Relaxed structures: P-6m2 NbN(10-10) on Pnma TiSi(110)

9 cells of NbN(10-10) on 2 of TiSi(110), with [1-219] along [1-11]; the film is strained by +2.3% and −4.8% in the plane and +0.6% along its normal. The learned potential PET-MAD placed the film on the substrate, for up to three pairs of terminations. DFT then relaxed up to 6 Å on each side of the interface, with the rest of the substrate held and the rest of the film rigid, and the same atoms of each slab alone.

The interface (45 N, 45 Nb, 32 Si and 32 Ti atoms), relaxed in r2SCAN+rVV10:
154
Lattice="4.9881 7.4433 0 -4.9881 7.4433 0 0 0 38.4" pbc="T T F"
Si -3.152 8.054 6.85
Si 1.836 8.054 6.85
Ti -0.639 7.457 7.467
Ti 4.349 7.457 7.467
Ti 0.602 2.746 7.968
Ti 0.602 10.189 7.968
Si -1.855 9.588 8.051
Si 3.133 9.588 8.051
Si 0.633 5.261 8.321
Si 0.633 12.705 8.321
Ti -1.896 4.509 8.979
Ti -1.896 11.952 8.979
Ti -3.135 7.362 9.378
Ti 1.853 7.362 9.378
Si -0.72 6.593 9.798
Si 4.268 6.593 9.798
Si -3.172 9.814 10.102
Si 1.816 9.814 10.102
Ti -0.628 1.622 10.476
Ti -0.628 9.065 10.476
Ti 0.645 4.509 10.917
Ti 0.645 11.952 10.917
Si -1.756 3.751 11.383
Si -1.756 11.195 11.383
Si -4.263 6.955 11.65
Si 0.725 6.955 11.65
Ti -1.859 6.202 12.07
Ti 3.129 6.202 12.07
Ti -3.133 9.07 12.522
Ti 1.855 9.07 12.522
Si -0.722 8.322 12.939
Si 4.266 8.322 12.939
Si 1.772 4.101 13.218
Si 1.772 11.544 13.218
Ti -0.639 3.353 13.635
Ti -0.639 10.796 13.635
Ti 0.631 6.231 14.091
Ti 0.636 13.671 14.099
Si -1.78 5.473 14.513
Si 3.226 5.473 14.525
Si 0.715 1.263 14.779
Si 0.705 8.71 14.801
Ti -1.855 7.932 15.221
Ti 3.125 7.951 15.201
Ti 1.842 3.389 15.678
Ti 1.838 10.83 15.705
Si -0.732 2.625 16.121
Si -0.748 10.038 16.175
Si 1.755 5.87 16.329
Si -3.201 5.865 16.367
Ti -0.632 5.102 16.75
Ti -0.66 12.514 16.85
Ti -4.346 7.966 17.187
Ti 0.611 7.969 17.261
Si 3.078 7.303 17.667
Si -1.832 7.219 17.802
Si 0.726 2.897 17.995
Si 0.647 10.408 18.038
Ti 3.069 9.712 18.52
Ti -1.864 9.652 18.644
Ti 1.941 5.088 18.704
Ti -3.116 5.057 18.826
Si -0.232 13.922 19.017
Si -0.611 4.547 19.156
N 2.765 9.338 20.532
N 2.183 5.228 20.644
N -1.72 5.924 20.559
N -3.324 8.568 20.62
N -1.175 10.141 20.557
N -0.079 3.611 20.671
N 4.385 6.84 20.684
N 0.512 7.669 20.655
N 1.086 11.844 20.664
Nb 0.782 9.724 21.249
Nb -0.29 1.488 21.316
Nb 1.901 3.133 21.327
Nb 2.426 7.294 21.322
Nb -1.42 8.082 21.306
Nb -0.863 12.208 21.343
Nb -2.009 3.941 21.408
Nb 0.239 5.648 21.393
Nb -3.613 6.439 21.366
N 0.788 2.31 23.048
N -2.527 7.273 23.048
N 3.566 8.106 23.027
N -0.32 8.93 23.026
N 1.887 10.554 23.048
N -1.973 11.404 23.037
N -0.875 4.793 23.084
N 1.354 6.459 23.069
N 0.236 13.054 23.058
Nb -1.147 2.714 23.914
Nb 1.072 4.375 23.918
Nb -2.816 5.204 23.926
Nb 3.289 6.032 23.905
Nb -0.597 6.866 23.917
Nb -4.476 7.691 23.907
Nb 1.621 8.513 23.897
Nb -2.257 9.34 23.904
Nb -0.039 10.985 23.897
N -0.04 3.55 25.62
N 2.177 5.204 25.62
N -1.702 6.031 25.62
N 4.394 6.858 25.62
N 0.514 7.685 25.62
N -3.365 8.512 25.62
N 2.732 9.339 25.62
N -1.148 10.166 25.62
N 1.069 11.82 25.62
Nb -0.319 1.482 26.479
Nb 1.898 3.136 26.479
Nb -1.981 3.963 26.479
Nb 0.235 5.618 26.479
Nb -3.644 6.445 26.479
Nb 2.452 7.272 26.479
Nb -1.427 8.099 26.479
Nb 0.79 9.753 26.479
Nb -0.873 12.234 26.479
N 0.789 2.311 28.193
N -0.873 4.792 28.193
N 1.343 6.446 28.193
N -2.536 7.273 28.193
N 3.56 8.1 28.193
N -0.319 8.927 28.193
N 1.898 10.581 28.193
N -1.982 11.408 28.193
N 0.235 13.062 28.193
Nb -1.15 2.724 29.057
Nb 1.067 4.379 29.057
Nb -2.813 5.206 29.057
Nb 3.284 6.033 29.057
Nb -0.596 6.86 29.057
Nb -4.475 7.687 29.057
Nb 1.621 8.514 29.057
Nb -2.259 9.341 29.057
Nb -0.042 10.995 29.057
N -0.042 3.551 30.753
N 2.175 5.205 30.753
N -1.704 6.032 30.753
N 4.392 6.859 30.753
N 0.513 7.686 30.753
N -3.367 8.514 30.753
N 2.73 9.341 30.753
N -1.15 10.168 30.753
N 1.067 11.822 30.753
Nb -0.315 1.488 31.607
Nb 1.902 3.143 31.607
Nb -1.978 3.969 31.607
Nb 0.239 5.624 31.607
Nb -3.64 6.451 31.607
Nb 2.456 7.278 31.607
Nb -1.424 8.105 31.607
Nb 0.793 9.759 31.607
Nb -0.869 12.24 31.607

The strained slab of P-6m2 NbN(10-10) alone (45 N and 45 Nb atoms), relaxed in r2SCAN+rVV10:
90
Lattice="4.9881 7.4433 0 -4.9881 7.4433 0 0 0 24" pbc="T T F"
N -0.055 3.511 6.529
N 2.162 5.165 6.528
N -1.717 5.992 6.528
N 4.379 6.819 6.529
N 0.499 7.646 6.529
N -3.38 8.473 6.53
N 2.717 9.3 6.529
N -1.163 10.127 6.53
N 1.054 11.781 6.529
Nb -0.332 1.444 7.149
Nb 1.885 3.098 7.149
Nb -1.995 3.925 7.149
Nb 0.222 5.579 7.149
Nb -3.657 6.406 7.149
Nb 2.439 7.233 7.149
Nb -1.44 8.06 7.149
Nb 0.777 9.714 7.149
Nb -0.886 12.195 7.149
N 0.777 2.271 8.905
N -0.886 4.752 8.905
N 1.331 6.406 8.905
N -2.548 7.233 8.905
N 3.548 8.06 8.905
N -0.331 8.887 8.905
N 1.886 10.541 8.905
N -1.994 11.368 8.905
N 0.223 13.022 8.905
Nb -1.162 2.684 9.767
Nb 1.054 4.338 9.767
Nb -2.825 5.165 9.767
Nb 3.271 5.992 9.767
Nb -0.608 6.819 9.767
Nb -4.488 7.646 9.767
Nb 1.609 8.473 9.767
Nb -2.271 9.3 9.767
Nb -0.054 10.954 9.767
N -0.055 3.513 11.489
N 2.162 5.167 11.489
N -1.717 5.994 11.489
N 4.379 6.821 11.489
N 0.5 7.648 11.489
N -3.38 8.475 11.489
N 2.717 9.302 11.489
N -1.163 10.129 11.489
N 1.054 11.783 11.489
Nb -0.334 1.446 12.347
Nb 1.883 3.1 12.347
Nb -1.996 3.927 12.347
Nb 0.221 5.581 12.347
Nb -3.659 6.408 12.347
Nb 2.438 7.235 12.347
Nb -1.442 8.062 12.347
Nb 0.775 9.716 12.347
Nb -0.888 12.197 12.347
N 0.774 2.274 14.062
N -0.888 4.755 14.062
N 1.329 6.409 14.062
N -2.551 7.236 14.062
N 3.545 8.063 14.062
N -0.334 8.89 14.062
N 1.883 10.544 14.062
N -1.997 11.371 14.062
N 0.22 13.025 14.062
Nb -1.165 2.688 14.926
Nb 1.052 4.342 14.926
Nb -2.828 5.169 14.926
Nb 3.269 5.996 14.926
Nb -0.611 6.823 14.926
Nb -4.49 7.65 14.926
Nb 1.606 8.477 14.926
Nb -2.273 9.304 14.926
Nb -0.056 10.958 14.926
N -0.056 3.515 16.621
N 2.161 5.169 16.621
N -1.719 5.996 16.621
N 4.377 6.823 16.621
N 0.498 7.65 16.621
N -3.382 8.477 16.621
N 2.715 9.304 16.621
N -1.165 10.131 16.621
N 1.052 11.785 16.621
Nb -0.33 1.452 17.475
Nb 1.887 3.106 17.475
Nb -1.993 3.933 17.475
Nb 0.224 5.587 17.475
Nb -3.655 6.414 17.475
Nb 2.441 7.241 17.475
Nb -1.438 8.068 17.475
Nb 0.779 9.722 17.475
Nb -0.884 12.203 17.475

The interface (45 N, 45 Nb, 32 Si and 32 Ti atoms), relaxed in r2SCAN+rVV10:
154
Lattice="4.9881 7.4433 0 -4.9881 7.4433 0 0 0 38.4" pbc="T T F"
Si -0.548 4.837 7.242
Ti -3.042 5.649 7.171
Ti 1.946 5.649 7.171
Si -0.548 12.28 7.242
Si -3.206 8.117 7.466
Si 1.782 8.117 7.466
Ti -0.623 7.326 8.12
Ti 4.365 7.326 8.12
Ti 0.637 2.788 8.547
Ti 0.637 10.232 8.547
Si -1.806 9.532 8.717
Si 3.182 9.532 8.717
Si 0.682 5.229 9.23
Si 0.682 12.672 9.23
Ti -1.872 4.489 9.604
Ti -1.872 11.932 9.604
Ti -3.138 7.371 10.049
Ti 1.85 7.371 10.049
Si -0.746 6.614 10.512
Si 4.242 6.614 10.512
Si -3.185 9.805 10.745
Si 1.803 9.805 10.745
Ti -0.634 1.622 11.15
Ti -0.634 9.065 11.15
Ti 0.635 4.475 11.656
Ti 0.636 11.918 11.656
Si -1.774 3.738 12.053
Si -1.774 11.181 12.053
Si -4.266 6.939 12.323
Si 0.722 6.939 12.323
Ti -1.855 6.191 12.74
Ti 3.133 6.191 12.74
Ti -3.133 9.07 13.211
Ti 1.855 9.07 13.211
Si -0.708 8.318 13.623
Si 4.271 8.302 13.639
Si 1.774 4.108 13.889
Si 1.81 11.55 13.915
Ti -0.616 3.334 14.235
Ti -0.617 10.806 14.279
Ti 0.624 6.217 14.837
Ti 0.645 13.643 14.812
Si 3.16 5.499 15.205
Si -1.754 5.429 15.333
Si 0.737 1.204 15.51
Si 0.755 8.632 15.511
Ti -1.833 7.931 15.89
Ti 3.159 7.945 15.958
Ti 1.892 3.367 16.293
Ti 1.871 10.802 16.363
Si -0.659 2.728 16.637
Si -0.626 10.054 16.669
Si 1.651 5.731 17.249
Si -3.269 5.776 17.183
Ti -0.711 12.479 17.344
Ti -0.762 5.092 17.968
Ti -4.428 8.041 18.134
Ti 0.571 7.996 18.244
Si 3.135 6.97 18.545
Si -2.013 7.228 18.501
Si 0.784 3.204 18.553
Si 0.708 10.789 18.606
Ti 3.252 9.556 18.693
Ti -1.863 9.721 18.667
N -0.266 1.08 20.118
N -2.984 6.895 20.139
N 1.521 3.541 20.194
N -0.777 5.208 20.174
N 3.098 6.094 20.163
N 0.418 11.776 20.156
N 0.848 7.726 20.275
N 2.581 10.171 20.433
N -1.37 9.382 20.486
Nb 1.152 5.647 20.927
Nb 0.077 13.906 20.915
Nb -0.48 3.182 21.024
Nb -2.68 4.804 20.979
Nb -1.045 7.298 21
Nb -3.303 8.923 21.031
Nb 0.604 9.736 21.048
Nb -1.577 11.456 21.005
Nb 2.809 8.108 21.057
N 0.611 2.331 22.713
N -1.595 3.997 22.72
N 2.279 4.816 22.672
N 0.058 6.45 22.688
N 3.947 7.277 22.688
N -2.172 8.098 22.728
N -0.492 10.615 22.729
N 1.172 13.078 22.668
N 1.719 8.932 22.752
Nb 0.345 4.404 23.561
Nb -1.883 6.044 23.562
Nb 1.996 6.863 23.564
Nb -4.104 7.688 23.561
Nb -0.226 8.521 23.581
Nb 3.666 9.357 23.581
Nb -2.434 10.186 23.572
Nb 1.451 11.016 23.574
Nb -0.767 12.669 23.552
N -0.218 1.084 25.276
N 1.445 3.565 25.276
N -0.772 5.219 25.276
N 3.108 6.046 25.276
N -2.989 6.873 25.276
N 0.891 7.7 25.276
N -1.326 9.354 25.276
N 2.553 10.181 25.276
N 0.336 11.835 25.276
Nb -0.493 3.152 26.134
Nb -2.71 4.806 26.134
Nb 1.17 5.633 26.134
Nb -1.047 7.287 26.134
Nb 2.832 8.114 26.134
Nb -3.264 8.941 26.134
Nb 0.615 9.768 26.134
Nb -1.601 11.422 26.134
Nb 0.061 13.903 26.134
N 0.616 2.326 27.849
N -1.601 3.98 27.849
N 2.279 4.807 27.849
N 0.062 6.461 27.849
N 3.941 7.288 27.849
N -2.155 8.115 27.849
N 1.725 8.942 27.849
N -0.493 10.596 27.849
N 1.17 13.077 27.849
Nb 0.338 4.394 28.713
Nb -1.879 6.048 28.713
Nb 2.001 6.875 28.713
Nb -4.096 7.702 28.713
Nb -0.216 8.529 28.713
Nb 3.664 9.356 28.713
Nb -2.433 10.183 28.713
Nb 1.447 11.01 28.713
Nb -0.77 12.664 28.713
N -0.216 1.085 30.408
N 1.447 3.567 30.408
N -0.77 5.221 30.408
N 3.109 6.048 30.408
N -2.987 6.875 30.408
N 0.892 7.702 30.408
N -1.324 9.356 30.408
N 2.555 10.183 30.408
N 0.338 11.837 30.408
Nb -0.497 3.158 31.262
Nb -2.714 4.812 31.262
Nb 1.166 5.639 31.262
Nb -1.051 7.293 31.262
Nb 2.829 8.12 31.262
Nb -3.268 8.947 31.262
Nb 0.612 9.774 31.262
Nb -1.605 11.428 31.262
Nb 0.058 13.909 31.262
